Relaxed structures from a DFT study of interstitial H in amorphous In-Ga oxide (In:Ga = 1:5)

They can include metastable forms and reference structures, such as a clean host or a free molecule. Learned potentials proposed many of the starting structures, and made any amorphous part.

A periodic cell (Ga60HIn12O108, charge -1), relaxed in r2SCAN:
181
Lattice="13.0567 0 0 0 13.0567 0 0 0 13.0567" pbc="T T T"
O 5.154 10.753 0.04
Ga 11.387 1.062 0.203
O 12.499 10.248 0.16
Ga 9.758 5.231 0.375
In 0.998 11.608 0.428
O 1.806 0.492 0.522
O 6.119 5.581 0.523
O 12.667 2.296 0.63
In 7.096 10.38 0.707
Ga 6.282 1.341 0.822
O 4.556 0.492 0.913
O 12.828 7.464 0.895
Ga 12.211 4.011 1.034
O 9.859 8.712 0.992
Ga 2.284 4.056 1.155
O 3.372 5.495 1.203
Ga 2.955 8.763 1.547
Ga 9.575 11.818 1.647
O 10.711 0.264 1.687
O 0.65 4.823 1.651
Ga 2.971 1.065 1.768
O 2.251 10.405 1.782
O 10.68 4.454 1.929
O 8.708 6.178 1.904
O 4.542 7.899 1.885
In 11.69 9.227 1.856
Ga 6.839 5.571 2.179
O 7.838 11.905 2.246
O 2.946 2.789 2.312
Ga 0.498 6.611 2.326
O 7.303 9.017 2.337
Ga 8.855 7.981 2.375
O 6.709 1.502 2.577
O 2.063 7.527 2.605
O 0.287 11.881 2.648
O 10.742 10.932 2.712
O 7.617 4.018 2.835
Ga 3.447 6.316 2.881
Ga 5.784 8.315 3.18
Ga 11.726 12.59 3.178
O 5.085 4.564 3.323
Ga 1.2 10.427 3.344
O 0.008 8.983 3.406
O 2.632 0.311 3.473
Ga 7.119 12.962 3.517
In 9.475 4.624 3.556
O 6.611 6.702 3.633
O 12.632 1.321 3.685
Ga 6.25 3.047 3.658
O 2.325 4.961 3.704
O 10.143 8.11 3.662
O 5.484 12.163 3.791
O 12.941 6.291 4.027
Ga 3.466 3.536 4.126
Ga 4.251 0.346 4.393
O 4.71 2.093 4.361
O 4.925 9.365 4.381
Ga 1.212 1.069 4.461
O 9.71 2.716 4.508
O 4.085 6.982 4.489
O 10.653 13.038 4.634
Ga 0.794 4.729 4.737
O 2.272 10.268 4.768
Ga 11.374 1.998 4.878
Ga 5.387 5.709 4.928
O 1.862 2.736 5.028
O 12.176 3.89 5.006
O 7.717 0.575 5.129
Ga 12.989 7.892 5.054
Ga 10.121 8.846 5.312
Ga 5.17 10.915 5.315
O 6.821 3.326 5.448
Ga 3.344 8.582 5.421
O 9.605 5.423 5.489
Ga 8.322 2.278 5.618
O 4.299 4.379 5.76
O 11.891 9.259 5.767
O 9.324 10.439 5.761
O 1.611 7.831 5.851
O 0.916 13.032 5.928
O 4.206 12.529 5.979
Ga 10.112 12.089 6.091
Ga 11.33 5.061 6.249
O 6.797 10.996 6.17
O 6.509 6.251 6.332
O 1.521 4.919 6.503
O 12.116 6.721 6.535
O 8.87 7.994 6.507
In 2.346 11.541 6.506
O 3.924 10.016 6.603
O 11.357 1.508 6.681
Ga 8.362 6.173 6.678
Ga 5.214 3.113 6.775
Ga 2.014 3.166 6.924
Ga 7.932 9.651 6.967
In 6.934 12.883 7.016
O 3.763 7.297 7.141
Ga 2.042 6.592 7.174
O 11.6 11.879 7.234
Ga 12.782 0.452 7.327
Ga 12.35 10.191 7.335
O 3.57 2.363 7.376
O 8.736 2.515 7.402
O 8.98 12.689 7.487
O 6.058 1.579 7.598
Ga 5.548 7.191 7.606
O 6.346 8.854 7.634
O 0.7 2.186 7.714
O 1.025 10.488 7.732
O 11.283 4.239 7.836
Ga 10.537 2.622 7.957
O 8.337 5.142 8.222
O 5.843 4.087 8.314
Ga 12.204 7.212 8.369
In 4.777 10.02 8.45
O 8.969 10.088 8.544
O 2.834 12.402 8.46
Ga 7.55 3.39 8.553
O 11.698 9.03 8.574
O 5.645 12.038 8.558
In 4.244 0.806 8.658
O 0.935 6.658 8.691
Ga 9.326 11.829 9.069
O 0.007 0.301 9.18
O 10.588 6.897 9.178
O 5.617 6.891 9.391
Ga 9.918 8.669 9.38
O 10.475 1.663 9.517
Ga 0.841 2.145 9.539
O 1.968 3.869 9.592
In 1.761 11.127 9.656
Ga 5.537 5.12 9.825
O 3.2 9.651 9.752
H 11.266 1.929 10.036
O 8.246 7.838 9.985
In 8.996 5.86 10.124
O 4.673 2.217 10.183
O 7.669 2.391 10.22
Ga 0.984 5.4 10.165
O 7.937 12.354 10.25
O 5.864 9.941 10.343
Ga 6.255 11.722 10.286
O 10.132 4.1 10.405
O 10.381 12.108 10.535
Ga 12.121 12.596 10.532
O 13.016 10.982 10.597
O 2.075 1.454 10.756
Ga 11.949 4.41 10.838
O 7.094 4.99 10.812
Ga 6.627 8.222 10.787
O 12.659 2.588 10.889
Ga 3.174 3.158 10.906
O 4.289 4.715 11.102
O 0.036 8.121 11.062
O 10.391 9.241 11.131
O 5.138 12.913 11.128
Ga 6.147 1.646 11.17
Ga 9.222 2.767 11.262
Ga 12.172 9.594 11.48
O 1.865 6.024 11.716
In 3.94 9.526 11.687
O 5.112 7.819 11.799
Ga 8.881 12.776 11.818
O 2.69 11.377 12.019
O 12.652 0.119 12.236
O 9.903 1.284 12.181
O 9.367 6.517 12.17
Ga 0.964 1.722 12.316
Ga 9.289 8.344 12.321
O 7.562 8.942 12.332
Ga 0.922 7.438 12.442
O 7.255 0.604 12.491
Ga 6.879 4.337 12.516
In 3.997 6.277 12.486
O 2.22 3.175 12.612
O 11.471 4.775 12.619
Ga 4.202 12.295 12.632
O 5.88 2.76 12.727
O 8.642 3.799 12.814
O 2.591 8.306 12.854
O 8.962 11.388 13.023

A periodic cell (Ga60HIn12O108, charge -1), relaxed in HSE06:
181
Lattice="13.0567 0 0 0 13.0567 0 0 0 13.0567" pbc="T T T"
O 5.189 10.745 0.051
Ga 11.381 1.065 0.2
O 12.53 10.269 0.158
Ga 9.751 5.226 0.372
O 1.784 0.501 0.534
O 6.129 5.564 0.521
In 1.035 11.607 0.453
O 12.649 2.31 0.618
In 7.116 10.374 0.724
Ga 6.282 1.348 0.817
O 4.555 0.497 0.918
O 12.854 7.484 0.89
Ga 12.204 4.019 1.037
O 9.884 8.697 0.997
Ga 2.285 4.067 1.147
O 3.373 5.508 1.187
O 0.648 4.831 1.638
Ga 2.958 8.757 1.552
O 10.719 0.267 1.688
Ga 9.577 11.833 1.655
Ga 2.966 1.078 1.758
In 11.709 9.245 1.838
O 2.252 10.394 1.803
O 10.669 4.448 1.932
O 8.707 6.176 1.906
O 4.541 7.908 1.903
Ga 6.845 5.57 2.175
O 2.945 2.798 2.297
Ga 0.502 6.613 2.318
O 7.31 9.007 2.338
O 7.849 11.897 2.264
Ga 8.866 7.976 2.374
O 6.715 1.501 2.571
O 2.064 7.522 2.598
O 10.755 10.936 2.691
O 0.292 11.87 2.667
O 7.612 4.021 2.844
Ga 3.447 6.315 2.875
Ga 5.787 8.315 3.187
Ga 11.731 12.589 3.178
O 5.082 4.557 3.321
O -0.001 8.982 3.402
Ga 1.2 10.415 3.357
O 2.633 0.324 3.461
Ga 7.121 12.966 3.518
In 9.467 4.602 3.552
O 6.595 6.695 3.626
O 12.632 1.312 3.701
Ga 6.242 3.044 3.656
O 2.324 4.955 3.693
O 10.126 8.111 3.674
O 5.496 12.163 3.804
O 12.947 6.292 4.017
Ga 3.467 3.532 4.117
O 4.702 2.082 4.334
Ga 4.248 0.337 4.381
O 4.937 9.353 4.402
Ga 1.217 1.066 4.462
O 9.71 2.714 4.526
O 4.077 6.977 4.487
O 10.66 13.027 4.637
Ga 0.796 4.735 4.732
O 2.271 10.254 4.778
Ga 11.373 1.992 4.882
Ga 5.377 5.705 4.921
O 1.867 2.73 5.022
O 12.182 3.889 5.004
Ga 12.984 7.885 5.047
O 7.729 0.561 5.132
Ga 10.109 8.846 5.314
Ga 5.165 10.909 5.322
O 6.814 3.3 5.442
Ga 3.345 8.574 5.435
O 9.594 5.418 5.473
Ga 8.313 2.265 5.622
O 4.309 4.362 5.749
O 1.602 7.826 5.848
O 11.882 9.24 5.768
O 9.319 10.436 5.773
O 0.928 13.037 5.935
O 4.176 12.506 5.952
Ga 10.114 12.082 6.093
Ga 11.319 5.053 6.236
O 6.786 10.987 6.193
O 6.5 6.245 6.329
O 1.531 4.918 6.489
O 12.107 6.705 6.529
O 8.857 7.992 6.501
In 2.342 11.531 6.502
O 3.923 10.011 6.617
O 11.355 1.505 6.684
Ga 8.353 6.175 6.661
Ga 5.215 3.1 6.775
Ga 2.009 3.163 6.91
Ga 7.93 9.642 6.978
In 6.944 12.868 7.019
O 3.755 7.293 7.129
Ga 2.033 6.59 7.167
O 11.611 11.871 7.213
Ga 12.786 0.457 7.322
Ga 12.345 10.184 7.324
O 3.562 2.382 7.387
O 8.717 2.515 7.408
O 6.003 1.525 7.549
O 8.981 12.676 7.495
Ga 5.538 7.188 7.602
O 6.342 8.847 7.644
O 0.7 2.195 7.712
O 1.02 10.48 7.718
O 11.254 4.229 7.816
Ga 10.522 2.613 7.949
O 8.34 5.167 8.222
O 5.858 4.052 8.319
Ga 12.193 7.203 8.355
In 4.792 10.024 8.452
O 8.977 10.08 8.549
O 2.819 12.4 8.457
In 4.229 0.802 8.63
Ga 7.58 3.431 8.572
O 11.7 9.023 8.563
O 5.642 12.03 8.568
O 0.924 6.654 8.678
Ga 9.319 11.82 9.079
O 13.022 0.336 9.171
O 10.587 6.906 9.19
O 5.608 6.868 9.377
Ga 9.932 8.674 9.395
O 10.447 1.714 9.542
Ga 0.819 2.169 9.538
O 1.956 3.877 9.603
In 1.758 11.095 9.623
Ga 5.537 5.109 9.815
O 3.227 9.678 9.767
H 11.258 1.961 10.035
O 8.25 7.849 10.01
In 8.991 5.878 10.13
O 4.65 2.18 10.184
O 7.665 2.397 10.218
Ga 0.986 5.414 10.167
Ga 6.253 11.723 10.291
O 7.939 12.336 10.261
O 10.122 4.133 10.426
O 5.871 9.942 10.351
O 10.384 12.124 10.526
Ga 12.125 12.609 10.533
O 13.032 11.003 10.586
O 2.04 1.469 10.757
Ga 11.939 4.431 10.85
O 7.096 4.981 10.799
Ga 6.64 8.24 10.814
O 12.636 2.613 10.877
Ga 3.161 3.149 10.9
O 4.291 4.702 11.092
O 0.073 8.16 11.066
O 10.415 9.239 11.143
Ga 6.142 1.646 11.165
Ga 9.231 2.764 11.244
O 5.158 12.904 11.153
Ga 12.195 9.616 11.482
O 1.882 6.051 11.703
In 3.954 9.53 11.699
O 5.112 7.814 11.79
Ga 8.875 12.782 11.823
O 2.723 11.367 12.073
O 12.644 0.139 12.229
O 9.895 1.286 12.186
O 9.36 6.521 12.177
Ga 0.951 1.727 12.317
Ga 9.305 8.343 12.328
Ga 0.944 7.459 12.44
O 7.581 8.947 12.352
O 7.256 0.615 12.492
Ga 6.887 4.332 12.505
In 3.998 6.266 12.463
O 2.214 3.177 12.611
O 11.47 4.799 12.633
O 5.887 2.758 12.716
Ga 4.237 12.281 12.653
O 8.644 3.798 12.804
O 2.609 8.321 12.857
O 8.955 11.404 13.037

A periodic cell (Ga60In12O108), relaxed in r2SCAN:
180
Lattice="13.0567 0 0 0 13.0567 0 0 0 13.0567" pbc="T T T"
O 5.223 10.694 0.04
O 9.007 11.359 0.034
Ga 11.38 1.142 0.199
O 12.364 10.587 0.155
Ga 9.683 5.222 0.305
O 12.647 2.482 0.394
O 1.746 0.491 0.541
In 1.097 11.559 0.518
O 6.252 5.466 0.581
In 7.173 10.353 0.678
Ga 12.248 4.218 0.771
O 12.911 7.707 0.775
O 4.527 0.446 0.939
Ga 6.261 1.295 0.857
O 9.907 8.657 0.996
Ga 2.269 4.096 1.116
O 3.426 5.47 1.232
O 0.659 4.982 1.497
Ga 3.009 8.683 1.497
O 10.82 0.281 1.698
Ga 9.597 11.896 1.696
Ga 2.963 1.057 1.771
O 10.732 4.476 1.783
O 4.612 7.837 1.818
In 11.704 9.343 1.793
O 2.271 10.298 1.796
O 8.741 6.15 1.904
Ga 0.465 6.754 2.235
O 2.916 2.789 2.254
Ga 6.924 5.531 2.26
O 7.322 8.966 2.275
O 7.864 11.912 2.292
Ga 8.887 7.949 2.385
O 6.727 1.488 2.588
O 2.087 7.529 2.6
O 0.325 11.8 2.681
O 10.739 10.953 2.75
O 7.669 3.984 2.91
Ga 3.387 6.251 2.921
Ga 5.806 8.29 3.161
Ga 11.778 12.572 3.207
O 2.631 0.271 3.45
O 5.088 4.52 3.377
O 13.034 8.917 3.359
Ga 1.212 10.325 3.361
In 9.601 4.554 3.491
Ga 7.116 12.959 3.554
O 12.655 1.268 3.72
Ga 6.275 3.009 3.699
O 2.281 4.896 3.659
O 6.604 6.686 3.654
O 10.122 8.092 3.692
O 5.485 12.146 3.822
O 12.911 6.285 3.93
Ga 3.458 3.471 4.06
O 4.711 2.046 4.311
Ga 4.227 0.309 4.417
O 4.925 9.334 4.357
Ga 1.241 1.019 4.483
O 9.711 2.673 4.503
O 4.051 6.942 4.489
Ga 0.737 4.733 4.684
O 10.673 13.014 4.66
O 2.258 10.204 4.794
Ga 11.357 1.933 4.901
O 1.918 2.678 4.97
O 12.137 3.859 4.952
Ga 5.331 5.657 4.957
Ga 12.933 7.834 5.026
O 7.668 0.63 5.156
Ga 10.071 8.83 5.327
Ga 5.146 10.889 5.316
O 9.57 5.366 5.446
Ga 3.317 8.552 5.397
O 6.794 3.331 5.499
Ga 8.338 2.319 5.673
O 4.21 4.301 5.801
O 1.573 7.772 5.796
O 11.858 9.192 5.764
O 9.319 10.441 5.811
O 0.92 12.958 5.937
O 4.129 12.471 5.989
Ga 10.125 12.093 6.137
O 6.76 11.035 6.205
Ga 11.249 4.923 6.254
O 6.448 6.254 6.314
O 1.514 4.91 6.424
O 12.035 6.603 6.516
O 8.827 7.991 6.52
Ga 8.309 6.151 6.609
O 3.905 9.965 6.595
In 2.28 11.433 6.585
O 11.337 1.491 6.721
Ga 5.22 3.1 6.831
Ga 2.215 3.21 6.807
Ga 7.901 9.681 6.974
In 6.878 12.944 7.025
Ga 2.044 6.554 7.108
O 3.75 7.269 7.14
Ga 12.834 0.532 7.279
O 3.645 2.178 7.317
O 11.603 11.835 7.287
O 8.782 2.548 7.445
Ga 12.248 10.104 7.358
O 0.83 2.28 7.519
O 8.953 12.76 7.467
Ga 5.54 7.215 7.604
O 6.319 8.886 7.633
O 6.228 1.711 7.724
O 0.951 10.215 7.729
O 11.273 4.133 7.854
Ga 10.535 2.507 8.143
O 8.279 5.163 8.156
Ga 12.152 7.024 8.325
O 5.768 4.139 8.371
In 4.731 10.058 8.442
Ga 7.403 3.204 8.541
O 11.459 8.796 8.475
O 5.533 12.126 8.546
O 0.925 6.612 8.636
O 8.877 10.231 8.58
O 2.686 12.186 8.589
In 4.005 0.712 8.794
O 12.899 0.734 9.1
Ga 9.241 11.987 9.086
Ga 0.761 2.436 9.328
O 2.388 4.017 9.323
O 5.713 6.947 9.396
Ga 9.858 8.909 9.432
O 10.442 1.562 9.732
O 11.122 6.411 9.705
In 1.56 10.71 9.723
O 8.367 7.864 9.793
O 3.235 9.52 9.773
Ga 5.457 5.184 9.87
Ga 1.274 5.324 9.972
In 8.799 5.844 10.054
O 4.597 2.185 10.229
O 13.001 3.921 10.165
O 7.574 2.335 10.262
O 9.86 4.048 10.264
O 5.882 9.975 10.283
O 12.739 11.339 10.294
Ga 6.196 11.765 10.256
O 7.845 12.457 10.259
Ga 11.818 13.051 10.348
O 1.869 1.722 10.637
Ga 11.486 4.82 10.583
O 10.269 12.061 10.6
Ga 6.725 8.294 10.676
Ga 3.202 3.259 10.893
O 6.996 5.007 10.861
Ga 9.302 2.516 11.062
O 0.564 9.002 11.111
O 5.022 12.885 11.117
Ga 6.087 1.582 11.197
O 4.217 4.885 11.205
O 10.535 9.166 11.151
Ga 12.139 10.039 11.446
O 1.253 6.018 11.612
In 4.007 9.467 11.684
O 5.326 7.866 11.825
Ga 8.816 12.719 11.874
O 12.581 0.45 12.007
O 9.195 6.516 12.112
O 7.716 9.068 12.149
O 2.721 11.289 12.132
O 9.781 1.224 12.328
Ga 1.034 1.698 12.327
Ga 0.96 7.66 12.267
Ga 9.369 8.319 12.335
O 11.399 5.001 12.424
O 7.136 0.455 12.534
Ga 6.969 4.209 12.507
O 2.261 3.18 12.593
O 5.875 2.708 12.746
Ga 4.246 12.214 12.684
O 8.707 3.728 12.772
In 4.476 6.332 12.793
O 2.757 8.115 12.811
